Relaxed point defects in IrSiTe (Pbca)

Each is one defect in a periodic cell, named by the atoms that it adds and removes. Nearby atoms may have rearranged, and its site needn't be the most stable one. Unless it was free, the lattice is the bulk crystal's, which may come from another functional.

One interstitial Te atom (Ir32Si32Te33, charge +5, atomic moments summing to 0.8 μB), loosely relaxed in r2SCAN:
97
Lattice="12.5858 0 0 6.2929 0 -11.6442 6.2929 12.5648 0" pbc="T T T"
Si 8.42 1.617 -10.907
Si 14.707 1.635 -10.882
Si 13.463 4.777 -10.934
Si 19.753 4.788 -10.856
Si 14.707 7.957 -10.908
Si 20.965 7.967 -10.891
Si 13.487 11.085 -10.892
Si 19.765 11.072 -10.889
Ir 12.576 7.018 -10.509
Ir 15.6 10.125 -10.452
Ir 6.295 0.697 -10.433
Ir 12.59 0.688 -10.45
Ir 9.291 3.84 -10.441
Ir 15.578 3.847 -10.432
Ir 18.87 6.992 -10.429
Ir 21.885 10.127 -10.438
Te 10.09 0.008 -9.656
Te 11.819 3.128 -9.704
Te 18.075 3.152 -9.65
Te 10.052 6.325 -9.725
Te 11.813 9.456 -9.669
Te 16.377 0.018 -9.641
Te 16.366 6.306 -9.65
Te 18.097 9.451 -9.643
Te 13.264 6.205 -8.122
Te 8.52 3.019 -8.024
Te 6.926 0.005 -7.894
Te 15 3.129 -7.893
Te 19.495 6.309 -7.9
Te 14.959 9.466 -7.919
Te 21.232 9.474 -7.903
Te 19.538 12.561 -7.917
Ir 12.551 3.73 -7.158
Ir 9.438 0.701 -7.105
Ir 15.739 0.693 -7.094
Ir 6.15 3.851 -7.09
Ir 9.403 7.033 -7.122
Ir 15.709 7.021 -7.054
Ir 12.469 10.105 -7.101
Ir 18.745 10.128 -7.091
Si 11.597 1.564 -6.658
Te 10.256 4.697 -6.71
Si 11.47 8.04 -6.705
Si 10.339 11.073 -6.658
Si 16.626 11.084 -6.655
Si 5.269 1.636 -6.643
Si 16.63 4.813 -6.641
Si 17.877 7.961 -6.65
Si 13.486 6.589 -5.653
Si 8.401 1.393 -5.067
Si 14.72 1.358 -5.052
Si 13.499 10.839 -5.076
Si 19.788 10.831 -5.068
Si 13.527 4.363 -5.028
Si 7.119 4.534 -5.027
Si 8.401 7.707 -5.049
Si 15.109 7.964 -4.934
Ir 6.282 2.343 -4.619
Ir 12.584 2.305 -4.61
Ir 9.247 5.502 -4.556
Ir 15.566 5.553 -4.598
Ir 12.65 8.562 -4.635
Ir 18.902 8.647 -4.606
Ir 9.329 11.758 -4.621
Ir 15.608 11.792 -4.618
Te 3.786 3.026 -3.819
Te 10.071 2.978 -3.766
Te 5.503 6.192 -3.809
Te 10.11 9.304 -3.828
Te 11.817 12.437 -3.822
Te 18.126 12.454 -3.81
Te 11.711 6.133 -3.66
Te 16.534 9.49 -3.669
Te 6.925 3.01 -2.07
Te 6.976 9.319 -2.058
Te 13.239 9.311 -2.06
Te 8.672 12.441 -2.075
Te 14.95 12.458 -2.061
Te 13.224 3.009 -2.032
Te 8.643 6.162 -2.037
Te 14.956 6.169 -2.028
Ir 3.143 2.339 -1.275
Ir 9.434 2.338 -1.257
Ir 6.144 5.477 -1.296
Ir 9.463 8.619 -1.285
Ir 15.735 8.636 -1.267
Ir 12.453 11.758 -1.283
Ir 18.745 11.77 -1.273
Ir 12.449 5.465 -1.233
Si 5.273 7.686 -0.878
Si 5.265 1.377 -0.839
Si 11.551 1.381 -0.813
Si 4.038 4.517 -0.838
Si 10.326 4.516 -0.804
Si 11.569 7.68 -0.813
Si 10.336 10.818 -0.834
Si 16.62 10.851 -0.8

Ir in place of one Si atom (Ir33Si31Te32, charge +1), loosely relaxed in r2SCAN:
96
Lattice="12.5858 0 0 6.2929 0 -11.6442 6.2929 12.5648 0" pbc="T T T"
Si 14.777 1.699 -10.855
Si 14.779 7.988 -10.852
Si 21.069 7.987 -10.854
Si 13.538 11.129 -10.857
Si 19.83 11.129 -10.859
Si 8.485 1.705 -10.847
Si 13.539 4.838 -10.844
Si 19.835 4.853 -10.845
Ir 6.364 0.753 -10.408
Ir 12.657 0.751 -10.409
Ir 9.367 3.898 -10.403
Ir 15.662 3.894 -10.409
Ir 12.657 7.03 -10.412
Ir 18.949 7.041 -10.411
Ir 15.659 10.179 -10.415
Ir 21.952 10.177 -10.417
Te 10.15 0.073 -9.614
Te 16.439 0.068 -9.618
Te 11.876 3.21 -9.614
Te 18.167 3.205 -9.613
Te 10.148 6.354 -9.615
Te 16.442 6.355 -9.615
Te 11.873 9.497 -9.62
Te 18.162 9.498 -9.622
Te 7.009 0.072 -7.865
Te 13.291 0.072 -7.866
Te 15.019 3.205 -7.869
Te 19.569 6.337 -7.873
Te 13.297 6.36 -7.866
Te 15.019 9.501 -7.867
Te 21.304 9.489 -7.873
Te 8.749 3.221 -7.842
Ir 15.794 0.746 -7.07
Ir 9.517 0.763 -7.066
Ir 6.186 3.873 -7.062
Ir 12.527 3.898 -7.071
Ir 9.512 7.03 -7.064
Ir 15.797 7.039 -7.066
Ir 12.511 10.18 -7.073
Ir 18.802 10.178 -7.071
Si 5.321 1.675 -6.644
Si 11.639 1.707 -6.624
Si 16.659 4.842 -6.63
Si 10.43 4.86 -6.634
Si 11.634 7.995 -6.627
Si 17.912 7.997 -6.625
Si 10.386 11.121 -6.629
Si 16.682 11.134 -6.627
Si 14.776 1.443 -5.032
Si 8.494 1.472 -5.044
Si 13.535 4.572 -5.037
Si 14.779 7.743 -5.039
Si 8.51 7.765 -5.039
Si 13.536 10.88 -5.041
Si 19.828 10.878 -5.04
Ir 7.141 4.859 -4.939
Ir 6.36 2.428 -4.62
Ir 12.657 2.395 -4.587
Ir 15.634 5.539 -4.598
Ir 9.467 5.583 -4.56
Ir 12.658 8.689 -4.593
Ir 18.955 8.692 -4.592
Ir 9.363 11.822 -4.596
Ir 15.652 11.835 -4.594
Te 3.842 3.08 -3.79
Te 10.158 3.081 -3.779
Te 11.909 6.236 -3.789
Te 10.16 9.378 -3.787
Te 16.438 9.38 -3.797
Te 11.866 12.513 -3.808
Te 18.164 12.503 -3.795
Te 5.522 6.302 -3.734
Te 6.995 3.043 -2.034
Te 13.293 3.068 -2.035
Te 8.747 6.218 -2.017
Te 15.008 6.212 -2.031
Te 7.005 9.355 -2.039
Te 13.3 9.362 -2.043
Te 8.724 12.495 -2.044
Te 15.022 12.494 -2.044
Ir 12.514 11.818 -1.25
Ir 3.21 2.388 -1.239
Ir 9.512 2.384 -1.241
Ir 6.219 5.513 -1.243
Ir 12.509 5.528 -1.237
Ir 9.513 8.675 -1.243
Ir 15.806 8.668 -1.247
Ir 18.805 11.814 -1.246
Si 5.329 1.437 -0.792
Si 11.631 1.436 -0.796
Si 4.096 4.572 -0.793
Si 10.396 4.572 -0.795
Si 5.339 7.724 -0.788
Si 11.633 7.728 -0.798
Si 10.393 10.869 -0.802
Si 16.685 10.864 -0.803

Ir in place of one Si atom (Ir33Si31Te32, charge +3), loosely relaxed in r2SCAN:
96
Lattice="12.5858 0 0 6.2929 0 -11.6442 6.2929 12.5648 0" pbc="T T T"
Si 14.785 1.685 -10.853
Si 19.846 4.841 -10.853
Si 21.068 7.976 -10.857
Si 13.545 11.117 -10.855
Si 19.838 11.115 -10.863
Si 8.479 1.692 -10.848
Si 13.551 4.826 -10.83
Si 14.779 7.976 -10.85
Ir 6.363 0.741 -10.401
Ir 12.663 0.74 -10.412
Ir 9.371 3.882 -10.405
Ir 15.671 3.882 -10.407
Ir 12.658 7.016 -10.413
Ir 18.95 7.028 -10.414
Ir 15.665 10.167 -10.411
Ir 21.958 10.164 -10.417
Te 10.157 0.053 -9.617
Te 16.443 0.055 -9.615
Te 11.884 3.194 -9.614
Te 18.18 3.195 -9.623
Te 10.146 6.341 -9.618
Te 16.444 6.346 -9.612
Te 11.879 9.484 -9.614
Te 18.169 9.485 -9.614
Te 7.018 0.048 -7.866
Te 13.299 0.055 -7.866
Te 8.768 3.202 -7.86
Te 15.028 3.189 -7.867
Te 13.302 6.35 -7.865
Te 19.58 6.337 -7.888
Te 15.021 9.481 -7.868
Te 21.315 9.483 -7.879
Ir 9.518 0.749 -7.075
Ir 15.805 0.737 -7.068
Ir 6.224 3.851 -7.075
Ir 12.533 3.888 -7.07
Ir 9.511 7.016 -7.064
Ir 15.805 7.021 -7.059
Ir 12.515 10.163 -7.07
Ir 18.814 10.16 -7.066
Si 5.333 1.664 -6.659
Si 11.642 1.692 -6.628
Si 16.669 4.825 -6.635
Si 10.441 4.853 -6.633
Si 11.634 7.98 -6.625
Si 17.909 7.985 -6.622
Si 10.396 11.109 -6.624
Si 16.692 11.12 -6.626
Si 8.48 1.442 -5.069
Si 14.768 1.423 -5.035
Si 13.537 4.562 -5.038
Ir 7.108 4.925 -4.994
Si 14.77 7.732 -5.041
Si 8.526 7.778 -5.042
Si 13.534 10.87 -5.041
Si 19.834 10.871 -5.038
Ir 12.651 2.382 -4.59
Ir 6.382 2.503 -4.635
Ir 9.423 5.544 -4.56
Ir 15.646 5.525 -4.588
Ir 12.654 8.675 -4.589
Ir 18.957 8.679 -4.587
Ir 9.366 11.814 -4.594
Ir 15.648 11.829 -4.595
Te 3.822 3.064 -3.769
Te 10.156 3.082 -3.775
Te 11.902 6.221 -3.788
Te 10.169 9.376 -3.777
Te 16.427 9.375 -3.797
Te 11.869 12.525 -3.811
Te 18.164 12.489 -3.789
Te 5.495 6.309 -3.692
Te 6.981 3.058 -2.014
Te 13.286 3.059 -2.038
Te 8.748 6.213 -2.008
Te 15.006 6.206 -2.027
Te 7.009 9.355 -2.035
Te 13.299 9.354 -2.044
Te 8.729 12.484 -2.041
Te 15.025 12.491 -2.041
Ir 12.52 11.808 -1.253
Ir 3.215 2.375 -1.239
Ir 9.509 2.382 -1.243
Ir 6.221 5.503 -1.229
Ir 12.514 5.521 -1.239
Ir 9.513 8.667 -1.241
Ir 15.808 8.664 -1.249
Ir 18.809 11.809 -1.239
Si 5.315 1.411 -0.783
Si 11.627 1.424 -0.79
Si 4.092 4.569 -0.786
Si 10.409 4.569 -0.789
Si 5.334 7.729 -0.775
Si 11.633 7.722 -0.798
Si 10.4 10.86 -0.797
Si 16.692 10.857 -0.798

Ir in place of one Si atom (Ir33Si31Te32, charge -1), loosely relaxed in r2SCAN:
96
Lattice="12.5858 0 0 6.2929 0 -11.6442 6.2929 12.5648 0" pbc="T T T"
Si 19.833 4.859 -10.879
Si 14.782 7.986 -10.852
Si 21.079 7.991 -10.856
Si 8.49 1.7 -10.837
Si 14.781 1.697 -10.838
Si 13.53 4.85 -10.847
Si 13.542 11.126 -10.844
Si 19.839 11.126 -10.833
Ir 6.372 0.741 -10.412
Ir 12.659 0.742 -10.385
Ir 9.367 3.903 -10.416
Ir 15.654 3.905 -10.433
Ir 12.657 7.042 -10.405
Ir 18.96 7.048 -10.431
Ir 15.661 10.177 -10.406
Ir 21.961 10.179 -10.403
Te 18.154 3.212 -9.721
Te 10.147 0.073 -9.589
Te 16.458 0.081 -9.591
Te 11.866 3.213 -9.617
Te 10.15 6.358 -9.617
Te 16.449 6.358 -9.628
Te 11.881 9.501 -9.605
Te 18.17 9.502 -9.614
Te 8.703 3.221 -7.868
Te 15.008 3.202 -7.884
Te 13.299 6.358 -7.864
Te 19.602 6.414 -7.887
Te 15.022 9.513 -7.862
Te 21.328 9.522 -7.854
Te 6.984 0.114 -7.83
Te 13.312 0.083 -7.847
Ir 6.137 3.966 -7.314
Ir 12.507 3.891 -7.075
Ir 9.522 7.055 -7.074
Ir 15.796 7.054 -7.076
Ir 12.522 10.188 -7.058
Ir 18.809 10.192 -7.062
Ir 9.502 0.759 -7.043
Ir 15.83 0.784 -7.037
Si 16.658 4.854 -6.704
Si 11.626 1.704 -6.617
Si 10.393 4.855 -6.637
Si 11.645 7.992 -6.626
Si 17.932 7.997 -6.641
Si 16.689 11.135 -6.62
Si 10.41 11.154 -6.614
Si 5.389 1.839 -6.541
Ir 7.057 4.558 -5.051
Si 8.466 1.397 -4.987
Si 14.788 1.434 -5.017
Si 13.542 4.56 -5.045
Si 8.502 7.719 -5.038
Si 14.787 7.706 -5.037
Si 13.549 10.844 -5.02
Si 19.834 10.859 -5.028
Ir 12.659 2.381 -4.587
Ir 15.667 5.499 -4.626
Ir 9.416 5.552 -4.592
Ir 12.667 8.655 -4.591
Ir 18.964 8.66 -4.599
Ir 9.368 11.799 -4.577
Ir 15.673 11.787 -4.575
Ir 6.346 2.214 -4.392
Te 3.862 3.033 -3.758
Te 10.139 3.057 -3.783
Te 5.611 6.172 -3.824
Te 11.879 6.207 -3.814
Te 10.155 9.342 -3.793
Te 16.456 9.325 -3.793
Te 11.864 12.409 -3.755
Te 18.17 12.485 -3.786
Te 15.023 6.205 -2.063
Te 7.022 3.067 -1.959
Te 13.297 3.065 -2.037
Te 8.725 6.217 -2.048
Te 7.004 9.342 -2.046
Te 13.306 9.347 -2.033
Te 8.729 12.487 -2.029
Te 15.023 12.484 -2.026
Ir 12.509 5.539 -1.271
Ir 3.216 2.38 -1.226
Ir 9.518 2.378 -1.224
Ir 6.214 5.536 -1.237
Ir 9.512 8.672 -1.244
Ir 15.814 8.665 -1.244
Ir 12.511 11.8 -1.219
Ir 18.81 11.8 -1.241
Si 5.347 1.436 -0.772
Si 11.638 1.426 -0.799
Si 4.099 4.576 -0.805
Si 10.386 4.585 -0.821
Si 5.344 7.72 -0.795
Si 11.633 7.726 -0.814
Si 10.39 10.86 -0.79
Si 16.688 10.858 -0.796

Ir in place of one Si atom (Ir33Si31Te32, charge -3), loosely relaxed in r2SCAN:
96
Lattice="12.5858 0 0 6.2929 0 -11.6442 6.2929 12.5648 0" pbc="T T T"
Si 14.769 1.719 -10.858
Si 19.827 4.875 -10.874
Si 8.487 1.73 -10.848
Si 13.517 4.856 -10.846
Si 14.792 7.994 -10.845
Si 21.084 7.995 -10.842
Si 13.536 11.138 -10.846
Si 19.831 11.139 -10.833
Ir 6.369 0.756 -10.43
Ir 12.659 0.759 -10.39
Ir 9.356 3.928 -10.405
Ir 15.642 3.914 -10.443
Ir 12.667 7.06 -10.394
Ir 18.962 7.059 -10.411
Ir 15.658 10.195 -10.401
Ir 21.956 10.195 -10.402
Te 18.145 3.229 -9.734
Te 10.142 0.098 -9.6
Te 16.449 0.097 -9.603
Te 11.846 3.226 -9.602
Te 10.159 6.372 -9.596
Te 16.457 6.362 -9.615
Te 11.875 9.513 -9.605
Te 18.167 9.514 -9.608
Te 6.982 0.109 -7.854
Te 14.989 3.212 -7.891
Te 13.307 6.369 -7.858
Te 15.02 9.516 -7.856
Te 21.318 9.524 -7.854
Te 13.296 0.093 -7.849
Te 8.662 3.226 -7.834
Te 19.608 6.373 -7.84
Ir 6.085 3.89 -7.308
Ir 9.507 0.755 -7.059
Ir 15.809 0.771 -7.053
Ir 12.491 3.91 -7.069
Ir 9.531 7.076 -7.058
Ir 15.808 7.06 -7.071
Ir 12.519 10.197 -7.056
Ir 18.798 10.2 -7.065
Si 16.661 4.84 -6.681
Si 11.618 1.72 -6.619
Si 5.35 1.793 -6.576
Si 10.384 4.874 -6.608
Si 11.651 8.003 -6.616
Si 17.943 7.996 -6.621
Si 16.681 11.141 -6.617
Si 10.398 11.154 -6.615
Ir 7.131 4.56 -5.096
Si 8.437 1.418 -5.028
Si 14.78 1.442 -5.022
Si 13.546 4.568 -5.036
Si 8.484 7.733 -5.023
Si 14.799 7.703 -5.028
Si 13.54 10.859 -5.014
Si 19.821 10.875 -5.028
Ir 12.653 2.389 -4.587
Ir 15.678 5.499 -4.622
Ir 9.452 5.622 -4.567
Ir 12.68 8.662 -4.588
Ir 18.955 8.693 -4.585
Ir 9.357 11.802 -4.579
Ir 15.664 11.799 -4.577
Ir 6.301 2.174 -4.47
Te 5.682 6.157 -3.857
Te 3.867 3.037 -3.773
Te 10.119 3.101 -3.797
Te 11.908 6.22 -3.802
Te 16.455 9.334 -3.784
Te 10.154 9.351 -3.788
Te 18.158 12.499 -3.791
Te 11.854 12.41 -3.749
Te 15.039 6.214 -2.063
Te 7.011 3.085 -2.027
Te 13.305 3.08 -2.048
Te 8.722 6.24 -2.043
Te 7.007 9.356 -2.038
Te 13.311 9.354 -2.022
Te 8.726 12.496 -2.033
Te 15.015 12.503 -2.034
Ir 12.509 5.56 -1.267
Ir 3.224 2.386 -1.238
Ir 9.514 2.397 -1.242
Ir 6.213 5.538 -1.226
Ir 9.522 8.69 -1.234
Ir 15.817 8.673 -1.233
Ir 12.506 11.811 -1.219
Ir 18.805 11.812 -1.245
Si 11.636 1.447 -0.814
Si 5.361 1.457 -0.784
Si 4.101 4.579 -0.796
Si 10.386 4.603 -0.825
Si 5.35 7.718 -0.797
Si 11.639 7.732 -0.798
Si 10.388 10.876 -0.787
Si 16.681 10.873 -0.798

Ir in place of one Si atom (Ir33Si31Te32, charge +2, atomic moments summing to 0.9 μB), loosely relaxed in r2SCAN:
96
Lattice="12.5858 0 0 6.2929 0 -11.6442 6.2929 12.5648 0" pbc="T T T"
Si 14.782 1.687 -10.853
Si 19.841 4.844 -10.85
Si 21.071 7.978 -10.855
Si 13.543 11.119 -10.855
Si 19.835 11.118 -10.86
Si 8.483 1.693 -10.847
Si 13.545 4.828 -10.835
Si 14.781 7.98 -10.85
Ir 6.364 0.743 -10.402
Ir 12.66 0.741 -10.411
Ir 9.369 3.886 -10.404
Ir 15.666 3.884 -10.408
Ir 12.66 7.019 -10.413
Ir 18.951 7.031 -10.413
Ir 15.664 10.17 -10.412
Ir 21.956 10.165 -10.417
Te 10.153 0.061 -9.615
Te 16.441 0.055 -9.616
Te 11.881 3.197 -9.613
Te 18.173 3.196 -9.621
Te 10.151 6.344 -9.617
Te 16.444 6.347 -9.614
Te 11.877 9.487 -9.617
Te 18.166 9.488 -9.62
Te 7.015 0.055 -7.862
Te 13.297 0.06 -7.866
Te 8.762 3.203 -7.853
Te 15.026 3.192 -7.869
Te 13.3 6.349 -7.866
Te 19.578 6.335 -7.885
Te 15.02 9.487 -7.866
Te 21.309 9.48 -7.875
Ir 9.519 0.75 -7.069
Ir 15.801 0.737 -7.068
Ir 6.21 3.855 -7.07
Ir 12.532 3.887 -7.07
Ir 9.515 7.018 -7.063
Ir 15.802 7.025 -7.063
Ir 12.514 10.168 -7.07
Ir 18.808 10.166 -7.069
Si 5.328 1.663 -6.648
Si 11.643 1.693 -6.626
Si 10.437 4.85 -6.637
Si 16.662 4.83 -6.633
Si 11.637 7.983 -6.626
Si 17.911 7.989 -6.625
Si 10.391 11.11 -6.626
Si 16.687 11.122 -6.626
Si 8.493 1.455 -5.054
Si 14.776 1.429 -5.032
Si 13.538 4.56 -5.038
Ir 7.116 4.898 -4.984
Si 14.777 7.733 -5.039
Si 8.519 7.766 -5.04
Si 13.537 10.871 -5.04
Si 19.831 10.869 -5.039
Ir 12.658 2.382 -4.587
Ir 6.376 2.462 -4.625
Ir 15.639 5.526 -4.592
Ir 9.44 5.551 -4.562
Ir 12.658 8.678 -4.59
Ir 18.957 8.679 -4.59
Ir 9.366 11.814 -4.594
Ir 15.653 11.827 -4.593
Te 3.836 3.071 -3.779
Te 10.162 3.071 -3.776
Te 11.905 6.222 -3.79
Te 10.165 9.372 -3.781
Te 16.435 9.373 -3.797
Te 11.869 12.516 -3.808
Te 18.166 12.491 -3.79
Te 5.506 6.309 -3.706
Te 6.988 3.044 -2.02
Te 13.29 3.057 -2.035
Te 8.748 6.212 -2.01
Te 15.007 6.205 -2.028
Te 7.009 9.351 -2.036
Te 13.303 9.355 -2.042
Te 8.726 12.486 -2.041
Te 15.024 12.487 -2.042
Ir 12.519 11.809 -1.251
Ir 3.211 2.378 -1.238
Ir 9.511 2.377 -1.241
Ir 6.222 5.5 -1.236
Ir 12.51 5.519 -1.238
Ir 9.516 8.667 -1.24
Ir 15.809 8.66 -1.247
Ir 18.807 11.807 -1.241
Si 5.321 1.42 -0.788
Si 11.63 1.425 -0.791
Si 4.094 4.565 -0.789
Si 10.401 4.565 -0.793
Si 5.34 7.722 -0.781
Si 11.636 7.721 -0.799
Si 10.397 10.861 -0.8
Si 16.689 10.855 -0.8

Ir in place of one Si atom (Ir33Si31Te32, charge -2, atomic moments summing to 0.8 μB), loosely relaxed in r2SCAN:
96
Lattice="12.5858 0 0 6.2929 0 -11.6442 6.2929 12.5648 0" pbc="T T T"
Si 14.772 1.713 -10.851
Si 19.831 4.867 -10.875
Si 21.079 7.998 -10.85
Si 8.488 1.717 -10.842
Si 13.523 4.855 -10.846
Si 14.783 7.994 -10.849
Si 13.538 11.135 -10.848
Si 19.834 11.138 -10.832
Ir 6.37 0.75 -10.426
Ir 12.655 0.758 -10.388
Ir 9.364 3.916 -10.411
Ir 15.647 3.913 -10.44
Ir 12.658 7.053 -10.398
Ir 18.96 7.054 -10.423
Ir 15.658 10.188 -10.404
Ir 21.957 10.192 -10.402
Te 18.148 3.221 -9.74
Te 10.143 0.087 -9.596
Te 16.453 0.095 -9.6
Te 11.857 3.225 -9.607
Te 10.149 6.37 -9.606
Te 16.449 6.364 -9.624
Te 11.878 9.51 -9.606
Te 18.168 9.511 -9.61
Te 14.998 3.213 -7.885
Te 13.297 6.368 -7.858
Te 19.598 6.393 -7.863
Te 15.021 9.516 -7.858
Te 21.321 9.527 -7.852
Te 6.981 0.114 -7.846
Te 13.3 0.09 -7.849
Te 8.685 3.229 -7.849
Ir 6.111 3.918 -7.325
Ir 9.501 0.761 -7.053
Ir 12.498 3.906 -7.068
Ir 9.521 7.069 -7.064
Ir 15.801 7.056 -7.071
Ir 12.519 10.197 -7.059
Ir 18.801 10.2 -7.062
Ir 15.815 0.78 -7.048
Si 16.669 4.847 -6.692
Si 11.618 1.715 -6.619
Si 5.366 1.815 -6.563
Si 10.386 4.871 -6.611
Si 11.643 8.003 -6.619
Si 17.937 7.999 -6.628
Si 16.683 11.143 -6.619
Si 10.403 11.159 -6.614
Ir 7.096 4.561 -5.082
Si 8.444 1.413 -5.011
Si 14.781 1.442 -5.022
Si 13.548 4.574 -5.038
Si 8.489 7.733 -5.027
Si 14.793 7.709 -5.031
Si 13.542 10.857 -5.018
Si 19.825 10.873 -5.027
Ir 12.653 2.394 -4.589
Ir 15.681 5.506 -4.624
Ir 9.436 5.604 -4.568
Ir 12.674 8.663 -4.589
Ir 18.957 8.685 -4.589
Ir 9.361 11.806 -4.578
Ir 15.666 11.801 -4.578
Ir 6.316 2.2 -4.439
Te 3.86 3.04 -3.769
Te 10.122 3.085 -3.796
Te 5.659 6.173 -3.832
Te 11.899 6.22 -3.806
Te 16.452 9.339 -3.788
Te 10.155 9.353 -3.79
Te 18.161 12.501 -3.791
Te 11.859 12.413 -3.749
Te 15.035 6.214 -2.063
Te 7.014 3.082 -1.999
Te 13.299 3.078 -2.043
Te 8.725 6.233 -2.041
Te 7.004 9.356 -2.041
Te 13.308 9.355 -2.029
Te 8.729 12.498 -2.031
Te 15.018 12.497 -2.03
Ir 12.515 5.554 -1.267
Ir 3.218 2.392 -1.231
Ir 9.514 2.393 -1.236
Ir 6.215 5.545 -1.227
Ir 9.516 8.686 -1.239
Ir 15.814 8.674 -1.238
Ir 12.507 11.811 -1.217
Ir 18.807 11.811 -1.246
Si 11.634 1.441 -0.809
Si 5.353 1.452 -0.781
Si 4.102 4.585 -0.8
Si 10.388 4.598 -0.824
Si 5.346 7.724 -0.797
Si 11.636 7.734 -0.807
Si 10.388 10.872 -0.788
Si 16.683 10.87 -0.796

Ir in place of one Te atom (Ir33Si32Te31, charge +1, atomic moments summing to 1.8 μB), loosely relaxed in r2SCAN:
96
Lattice="12.5858 0 0 6.2929 0 -11.6442 6.2929 12.5648 0" pbc="T T T"
Si 8.491 1.705 -10.859
Si 13.545 4.799 -10.876
Si 14.785 7.977 -10.867
Si 21.077 7.99 -10.858
Si 13.538 11.132 -10.86
Si 19.836 11.136 -10.858
Si 14.766 1.714 -10.84
Si 19.849 4.852 -10.848
Ir 6.36 0.764 -10.41
Ir 12.665 0.761 -10.41
Ir 9.38 3.893 -10.409
Ir 15.679 3.893 -10.408
Ir 12.667 7.008 -10.439
Ir 18.958 7.037 -10.412
Ir 15.659 10.177 -10.417
Ir 21.956 10.181 -10.419
Te 10.152 0.076 -9.623
Te 16.447 0.074 -9.617
Te 11.88 3.209 -9.599
Te 18.193 3.223 -9.601
Te 10.158 6.355 -9.621
Te 16.452 6.36 -9.613
Te 11.879 9.486 -9.627
Te 18.171 9.499 -9.623
Te 7.008 0.079 -7.852
Te 13.297 0.083 -7.857
Te 8.738 3.222 -7.855
Te 15.035 3.225 -7.86
Te 13.305 6.359 -7.874
Te 19.601 6.36 -7.856
Te 15.027 9.499 -7.868
Te 21.322 9.502 -7.869
Ir 9.515 0.765 -7.065
Ir 15.815 0.77 -7.06
Ir 12.528 3.905 -7.067
Ir 9.522 7.045 -7.071
Ir 15.814 7.042 -7.068
Ir 12.522 10.185 -7.073
Ir 18.815 10.187 -7.072
Ir 6.23 3.89 -7.042
Si 5.352 1.717 -6.586
Si 11.635 1.717 -6.62
Si 10.408 4.859 -6.626
Si 16.699 4.853 -6.62
Si 11.643 7.994 -6.63
Si 17.934 7.996 -6.631
Si 10.398 11.133 -6.63
Si 16.69 11.133 -6.631
Si 14.788 1.448 -5.027
Si 8.509 1.453 -5.024
Si 7.264 4.587 -4.995
Si 13.552 4.592 -5.035
Si 8.497 7.735 -5.04
Si 14.789 7.731 -5.037
Si 13.545 10.872 -5.041
Si 19.84 10.868 -5.038
Ir 12.669 2.399 -4.586
Ir 9.384 5.548 -4.59
Ir 15.672 5.538 -4.588
Ir 12.667 8.679 -4.593
Ir 18.961 8.68 -4.594
Ir 9.373 11.821 -4.595
Ir 15.667 11.822 -4.592
Ir 6.404 2.411 -4.501
Te 3.867 3.088 -3.776
Te 10.141 3.101 -3.798
Te 5.596 6.228 -3.815
Te 11.894 6.224 -3.797
Te 10.157 9.361 -3.797
Te 16.453 9.363 -3.798
Te 11.874 12.495 -3.806
Te 18.175 12.5 -3.8
Te 8.746 6.192 -2.054
Te 15.001 12.519 -2.057
Ir 6.926 2.977 -1.954
Te 13.278 3.072 -2.039
Te 15.037 6.212 -2.036
Te 7.013 9.35 -2.043
Te 13.304 9.362 -2.042
Te 8.736 12.502 -2.038
Ir 3.225 2.404 -1.251
Ir 9.414 2.44 -1.251
Ir 6.254 5.437 -1.279
Ir 9.519 8.671 -1.25
Ir 15.807 8.671 -1.252
Ir 12.529 5.528 -1.244
Ir 12.522 11.828 -1.246
Ir 18.795 11.824 -1.249
Si 11.598 1.437 -0.802
Si 5.428 1.53 -0.848
Si 4.114 4.565 -0.799
Si 10.414 4.595 -0.786
Si 5.349 7.686 -0.826
Si 11.641 7.725 -0.799
Si 10.395 10.869 -0.802
Si 16.684 10.866 -0.806
